Relaxed structures from a DFT study of these cases:
- the Cu-B pair (Cu on Al's site and interstitial B) in Al (Fm-3m); 108-site supercell
- Cu on Al's site in Al (Fm-3m); 108-site supercell
- interstitial B in Al (Fm-3m); 108-site supercell

They can include metastable forms, forms that only their symmetry keeps from distorting, and reference structures, such as a clean host or a free molecule. Many lattices were held, and may come from another functional. Learned potentials proposed many of the starting structures, and made any amorphous part.

A supercell with Cu in place of Al (107 Al and 1 Cu atoms), relaxed in r2SCAN:
108
Lattice="0 0 11.9621 11.9621 0 0 0 11.9621 0" pbc="T T T"
Al 0.011 0 0
Al 3.976 0 0
Cu 7.975 0 0
Al 1.994 1.995 0
Al 6.009 1.966 0
Al 9.941 1.966 0
Al 3.989 3.985 0
Al 7.975 3.999 0
Al 11.96 3.985 0
Al 1.994 5.981 0
Al 5.979 5.981 0
Al 9.97 5.981 0
Al 3.989 7.977 0
Al 7.975 7.964 0
Al 11.96 7.977 0
Al 1.994 9.967 0
Al 6.009 9.996 0
Al 9.941 9.996 0
Al 1.994 0 1.995
Al 6.009 0 1.966
Al 9.941 0 1.966
Al 3.994 1.99 1.99
Al 7.975 1.966 1.966
Al 11.956 1.99 1.99
Al 1.994 3.988 1.997
Al 5.984 3.981 1.99
Al 9.965 3.981 1.99
Al 0.001 5.981 1.997
Al 3.986 5.981 1.997
Al 7.975 5.981 1.995
Al 1.994 7.974 1.997
Al 5.984 7.981 1.99
Al 9.965 7.981 1.99
Al 3.994 9.972 1.99
Al 7.975 9.996 1.966
Al 11.956 9.972 1.99
Al 3.989 0 3.985
Al 7.975 0 3.999
Al 11.96 0 3.985
Al 1.994 1.997 3.988
Al 5.984 1.99 3.981
Al 9.965 1.99 3.981
Al 3.989 3.986 3.986
Al 7.975 3.985 3.985
Al 11.961 3.986 3.986
Al 1.994 5.981 3.987
Al 5.978 5.981 3.988
Al 9.972 5.981 3.988
Al 3.989 7.976 3.986
Al 7.975 7.977 3.985
Al 11.961 7.976 3.986
Al 1.994 9.965 3.988
Al 5.984 9.972 3.981
Al 9.965 9.972 3.981
Al 1.994 0 5.981
Al 5.979 0 5.981
Al 9.97 0 5.981
Al 0.001 1.997 5.981
Al 3.986 1.997 5.981
Al 7.975 1.995 5.981
Al 1.994 3.987 5.981
Al 5.978 3.988 5.981
Al 9.972 3.988 5.981
Al 0 5.981 5.981
Al 3.987 5.981 5.981
Al 7.975 5.981 5.981
Al 1.994 7.975 5.981
Al 5.978 7.974 5.981
Al 9.972 7.974 5.981
Al 0.001 9.965 5.981
Al 3.986 9.965 5.981
Al 7.975 9.967 5.981
Al 3.989 0 7.977
Al 7.975 0 7.964
Al 11.96 0 7.977
Al 1.994 1.997 7.974
Al 5.984 1.99 7.981
Al 9.965 1.99 7.981
Al 3.989 3.986 7.976
Al 7.975 3.985 7.977
Al 11.961 3.986 7.976
Al 1.994 5.981 7.975
Al 5.978 5.981 7.974
Al 9.972 5.981 7.974
Al 3.989 7.976 7.976
Al 7.975 7.977 7.977
Al 11.961 7.976 7.976
Al 1.994 9.965 7.974
Al 5.984 9.972 7.981
Al 9.965 9.972 7.981
Al 1.994 0 9.967
Al 6.009 0 9.996
Al 9.941 0 9.996
Al 3.994 1.99 9.972
Al 7.975 1.966 9.996
Al 11.956 1.99 9.972
Al 1.994 3.988 9.965
Al 5.984 3.981 9.972
Al 9.965 3.981 9.972
Al 0.001 5.981 9.965
Al 3.986 5.981 9.965
Al 7.975 5.981 9.967
Al 1.994 7.974 9.965
Al 5.984 7.981 9.972
Al 9.965 7.981 9.972
Al 3.994 9.972 9.972
Al 7.975 9.996 9.996
Al 11.956 9.972 9.972

A supercell with Cu in place of Al and interstitial B (107 Al, 1 B and 1 Cu atoms), relaxed in r2SCAN:
109
Lattice="0 0 11.9621 11.9621 0 0 0 11.9621 0" pbc="T T T"
Al 0.006 0 0.008
Al 3.982 0 0.008
Al 1.994 1.993 -0.001
Al 5.99 1.985 0.023
Al 9.96 1.985 0.023
Al 0 3.987 0.005
Al 3.987 3.987 0.005
Al 7.975 3.993 0.008
Al 1.994 5.981 0.001
Al 5.981 5.981 -0.001
Al 9.968 5.981 -0.001
Al 0 7.975 0.005
Al 3.987 7.975 0.005
Al 7.975 7.969 0.008
Al 1.994 9.969 -0.001
Al 5.99 9.977 0.023
Al 9.96 9.977 0.023
Cu 7.975 0 0.35
Al 1.994 0 2.002
Al 5.99 0 1.999
Al 9.96 0 1.999
Al 0 1.994 2
Al 3.987 1.994 2
Al 7.975 1.985 1.999
Al 1.994 3.991 1.995
Al 5.981 3.988 2
Al 9.969 3.988 2
Al 0.003 5.981 1.995
Al 3.984 5.981 1.995
Al 7.975 5.981 2.002
Al 1.994 7.972 1.995
Al 5.981 7.974 2
Al 9.969 7.974 2
Al 0 9.968 2
Al 3.987 9.968 2
Al 7.975 9.977 1.999
Al 0.005 0 3.989
Al 3.983 0 3.989
Al 7.975 0 4.036
Al 1.994 1.999 3.987
Al 5.986 1.989 3.99
Al 9.963 1.989 3.99
Al 0 3.988 3.988
Al 3.987 3.988 3.988
Al 7.975 3.992 3.989
Al 1.994 5.981 3.986
Al 5.976 5.981 3.987
Al 9.973 5.981 3.987
Al 0 7.974 3.988
Al 3.987 7.974 3.988
Al 7.975 7.97 3.989
Al 1.994 9.964 3.987
Al 5.986 9.974 3.99
Al 9.963 9.974 3.99
Al 1.994 0 5.973
Al 5.979 0 6.004
Al 9.971 0 6.004
Al 0.006 1.997 5.972
Al 3.981 1.997 5.972
Al 7.975 1.996 6.004
Al 1.994 3.989 5.973
Al 5.978 3.994 5.972
Al 9.972 3.994 5.972
Al 0.002 5.981 5.973
Al 3.986 5.981 5.973
Al 7.975 5.981 5.973
Al 1.994 7.973 5.973
Al 5.978 7.969 5.972
Al 9.972 7.969 5.972
Al 0.006 9.965 5.972
Al 3.981 9.965 5.972
Al 7.975 9.966 6.004
Al 5.95 2.024 7.946
Al 9.999 2.024 7.946
Al 5.95 9.938 7.946
Al 9.999 9.938 7.946
Al 0.015 0 7.961
Al 3.972 0 7.961
Al 7.975 0 7.986
Al 1.994 1.997 7.973
Al 0.007 3.995 7.973
Al 3.98 3.995 7.973
Al 7.975 4.003 7.961
Al 1.994 5.981 7.973
Al 5.977 5.981 7.973
Al 9.972 5.981 7.973
Al 0.007 7.968 7.973
Al 3.98 7.968 7.973
Al 7.975 7.959 7.961
Al 1.994 9.965 7.973
Al 5.863 0 9.945
Al 10.087 0 9.945
Al 7.975 2.112 9.945
Al 7.975 9.85 9.945
Al 1.994 0 9.966
Al 0.001 2.004 9.97
Al 3.986 2.004 9.97
Al 1.994 3.995 9.968
Al 5.971 3.989 9.97
Al 9.979 3.989 9.97
Al 0.007 5.981 9.968
Al 3.98 5.981 9.968
Al 7.975 5.981 9.966
Al 1.994 7.967 9.968
Al 5.971 7.973 9.97
Al 9.979 7.973 9.97
Al 0.001 9.958 9.97
Al 3.986 9.958 9.97
B 7.975 0 10.206

A supercell with Cu in place of Al and interstitial B (107 Al, 1 B and 1 Cu atoms), relaxed in r2SCAN:
109
Lattice="0 0 11.9621 11.9621 0 0 0 11.9621 0" pbc="T T T"
Al 1.995 1.996 0.01
Al 6 1.957 0.016
Al 0.03 4.018 0.029
Al 3.992 3.984 -0.001
Al 7.944 4.021 0.03
Al 2.002 5.989 0.003
Al 5.97 5.984 0.004
Al 9.971 5.982 0.01
Al 3.988 7.976 0.003
Al 7.973 7.956 0.002
Al 11.958 7.979 -0.001
Al 1.997 9.958 0.004
Al 5.993 9.98 0.011
Al 9.932 9.988 0.016
Al 0.034 11.932 0.03
Al 3.968 11.96 0.002
Al 9.932 1.958 0.122
Cu 7.894 11.881 0.081
Al 0.001 1.991 1.992
Al 3.993 1.989 1.998
Al 7.959 1.957 1.975
Al 2.001 3.991 2.003
Al 5.976 3.981 1.999
Al 9.966 3.988 1.992
Al 0.003 5.989 2.003
Al 3.986 5.985 1.998
Al 7.971 5.984 2.004
Al 1.998 7.973 1.998
Al 5.98 7.976 1.995
Al 9.964 7.981 1.998
Al 3.989 9.967 1.995
Al 7.964 9.98 1.982
Al 11.956 9.963 1.999
Al 9.932 11.946 1.975
Al 1.997 11.958 2.004
Al 5.993 11.951 1.982
Al 11.958 0.001 3.983
Al 2.001 1.997 3.985
Al 5.977 1.989 3.981
Al 9.966 1.991 3.981
Al 3.989 3.987 3.986
Al 7.976 3.984 3.983
Al 11.961 3.986 3.982
Al 1.999 5.986 3.988
Al 5.977 5.985 3.989
Al 9.972 5.989 3.985
Al 0 7.976 3.986
Al 3.99 7.978 3.984
Al 7.971 7.976 3.987
Al 1.998 9.964 3.989
Al 5.98 9.967 3.986
Al 9.964 9.964 3.981
Al 3.988 11.959 3.987
Al 7.973 11.96 4.007
Al 0.015 1.997 5.971
Al 3.99 1.997 5.973
Al 7.965 1.996 5.98
Al 2.003 3.991 5.971
Al 5.972 3.991 5.973
Al 9.972 4.003 5.971
Al 0.003 5.991 5.971
Al 3.987 5.986 5.976
Al 7.972 5.989 5.973
Al 1.999 7.974 5.976
Al 5.977 7.973 5.977
Al 9.972 7.977 5.973
Al 0.003 9.959 5.973
Al 3.986 9.964 5.977
Al 7.971 9.958 5.978
Al 2.002 11.96 5.973
Al 5.97 11.958 5.978
Al 9.971 11.952 5.98
Al 9.978 2.003 7.846
Al 0.035 4.023 7.94
Al 7.946 4.018 7.945
Al 0.03 11.933 7.945
Al 7.944 11.932 7.941
Al 3.992 0.001 7.979
Al 2.004 1.997 7.959
Al 5.983 1.991 7.974
Al 3.993 3.986 7.976
Al 2.003 5.991 7.972
Al 5.972 5.989 7.971
Al 9.972 5.991 7.959
Al 3.989 7.976 7.975
Al 7.976 7.979 7.979
Al 11.961 7.98 7.976
Al 2.001 9.959 7.971
Al 5.976 9.963 7.981
Al 9.966 9.97 7.974
Al 0.129 2.003 9.959
Al 3.994 1.991 9.971
Al 7.853 1.958 10.004
B 9.969 1.994 9.968
Al 2.004 4.003 9.965
Al 5.983 3.988 9.971
Al 9.978 4.116 9.959
Al 0.015 5.991 9.965
Al 3.99 5.989 9.965
Al 7.965 5.982 9.966
Al 2.001 7.977 9.965
Al 5.977 7.981 9.973
Al 9.966 7.981 9.971
Al 0.001 9.97 9.971
Al 3.993 9.964 9.973
Al 7.959 9.988 10.005
Al 9.932 11.84 10.004
Al 6 11.946 10.005
Al 1.995 11.952 9.966

A supercell with Cu in place of Al and interstitial B (107 Al, 1 B and 1 Cu atoms), relaxed in r2SCAN:
109
Lattice="0 0 11.9621 11.9621 0 0 0 11.9621 0" pbc="T T T"
Al 0.008 0 0.008
Cu 7.964 0 0.013
Al 1.963 2.027 0.031
Al 6.041 2.008 0.032
Al 3.99 3.991 0.011
Al 7.985 4.009 0.004
Al 11.951 3.991 0.004
Al 1.992 5.981 0.001
Al 5.979 5.981 0
Al 9.972 5.981 0.004
Al 3.99 7.971 0.011
Al 7.985 7.954 0.004
Al 11.951 7.972 0.004
Al 1.963 9.935 0.031
Al 6.041 9.954 0.032
Al 3.964 0 0.132
Al 1.978 0 2.008
Al 6.02 0 1.963
Al 9.933 0 1.967
Al 3.994 2.003 1.997
Al 7.984 1.973 1.98
Al 11.945 1.993 1.998
Al 1.989 3.996 2.005
Al 5.987 3.99 2
Al 9.967 3.984 1.994
Al 3.987 5.981 2.004
Al 7.979 5.981 1.999
Al 11.957 5.981 1.999
Al 1.989 7.966 2.005
Al 5.987 7.972 2
Al 9.967 7.978 1.994
Al 3.994 9.959 1.997
Al 7.984 9.989 1.98
Al 11.945 9.969 1.998
Al 3.989 0 3.983
Al 7.981 0 3.998
Al 11.948 0 3.984
Al 1.992 1.998 3.988
Al 5.983 1.988 3.98
Al 9.965 1.993 3.981
Al 3.989 3.993 3.985
Al 7.978 3.989 3.986
Al 11.955 3.988 3.986
Al 1.989 5.981 3.988
Al 5.981 5.981 3.989
Al 9.969 5.981 3.987
Al 3.989 7.969 3.985
Al 7.978 7.973 3.986
Al 11.955 7.974 3.986
Al 1.992 9.964 3.988
Al 5.983 9.974 3.98
Al 9.965 9.97 3.981
Al 1.983 0 5.973
Al 5.989 0 5.979
Al 9.968 0 5.977
Al 3.987 2.006 5.975
Al 7.982 1.998 5.975
Al 11.955 1.999 5.973
Al 1.99 3.995 5.973
Al 5.982 3.995 5.973
Al 9.972 3.991 5.976
Al 3.987 5.981 5.972
Al 7.978 5.981 5.976
Al 11.957 5.981 5.977
Al 1.99 7.967 5.973
Al 5.982 7.967 5.973
Al 9.972 7.971 5.976
Al 3.987 9.956 5.975
Al 7.982 9.964 5.975
Al 11.955 9.963 5.973
Al 3.984 0 7.85
Al 1.963 2.025 7.944
Al 1.963 9.938 7.944
Al 7.976 0 7.958
Al 11.955 0 7.97
Al 6.014 2.022 7.952
Al 9.966 1.992 7.979
Al 3.99 3.991 7.965
Al 7.984 3.995 7.972
Al 11.954 3.993 7.973
Al 1.993 5.981 7.975
Al 5.978 5.981 7.972
Al 9.973 5.981 7.969
Al 3.99 7.971 7.965
Al 7.984 7.967 7.972
Al 11.954 7.969 7.973
Al 6.014 9.94 7.952
Al 9.966 9.97 7.979
Al 1.895 0 9.965
B 4.034 0 9.973
Al 6.161 0 10.024
Al 9.932 0 9.996
Al 7.984 1.994 9.991
Al 11.952 1.998 9.971
Al 3.989 2.121 9.969
Al 1.983 3.993 9.966
Al 5.995 3.988 9.971
Al 9.969 3.991 9.969
Al 3.986 5.981 9.965
Al 7.984 5.981 9.965
Al 11.957 5.981 9.965
Al 1.983 7.969 9.966
Al 5.995 7.974 9.971
Al 9.969 7.971 9.969
Al 3.989 9.841 9.969
Al 7.984 9.968 9.991
Al 11.952 9.964 9.971
Al 9.938 1.966 11.961
Al 9.938 9.997 11.961
